Relaxed crystal structures

Cs2CrSe3 (Cmcm), relaxed in r2SCAN:
{"group": "Cmcm", "cell": {"a": 12.85, "b": 9.519, "c": 6.709}, "sites": [["Cs", "8g", 0.1529, 0.163, 0.25], ["Cr", "4c", 0, 0.5761, 0.25], ["Se", "4c", 0, 0.8215, 0.25], ["Se", "8e", 0.3719, 0, 0]]}

Cs2PaSe3 (Cmcm), relaxed in r2SCAN:
{"group": "Cmcm", "cell": {"a": 13.554, "b": 9.704, "c": 7.725}, "sites": [["Cs", "8g", 0.1569, 0.1611, 0.25], ["Pa", "4c", 0, 0.5849, 0.25], ["Se", "4c", 0, 0.8585, 0.25], ["Se", "8e", 0.3601, 0, 0]]}

Rb2MnSe3 (Cmcm), relaxed in r2SCAN:
{"group": "Cmcm", "cell": {"a": 12.547, "b": 9.128, "c": 6.561}, "sites": [["Rb", "8g", 0.15, 0.1617, 0.25], ["Mn", "4c", 0, 0.5725, 0.25], ["Se", "4c", 0, 0.8336, 0.25], ["Se", "8e", 0.3663, 0, 0]]}

Rb2CrSe3 (Cmcm), relaxed in r2SCAN:
{"group": "Cmcm", "cell": {"a": 12.336, "b": 9.122, "c": 6.662}, "sites": [["Rb", "8g", 0.1524, 0.1647, 0.25], ["Cr", "4c", 0, 0.5788, 0.25], ["Se", "4c", 0, 0.8338, 0.25], ["Se", "8e", 0.3657, 0, 0]]}

Rb2CrSe3 (C2/c), relaxed in r2SCAN:
{"group": "C2/c", "cell": {"a": 12.434, "b": 8.934, "c": 6.862, "beta": 96.41}, "sites": [["Rb", "8f", 0.1571, 0.1591, 0.1988], ["Cr", "4e", 0, 0.5754, 0.25], ["Se", "4e", 0, 0.8354, 0.25], ["Se", "8f", 0.1276, 0.4616, 0.4882]]}

Rb2CrSe3 (Cmcm), relaxed in r2SCAN+U:
{"group": "Cmcm", "cell": {"a": 12.38, "b": 9.137, "c": 6.679}, "sites": [["Rb", "8g", 0.1523, 0.1647, 0.25], ["Cr", "4c", 0, 0.5781, 0.25], ["Se", "4c", 0, 0.8355, 0.25], ["Se", "8e", 0.3645, 0, 0]]}
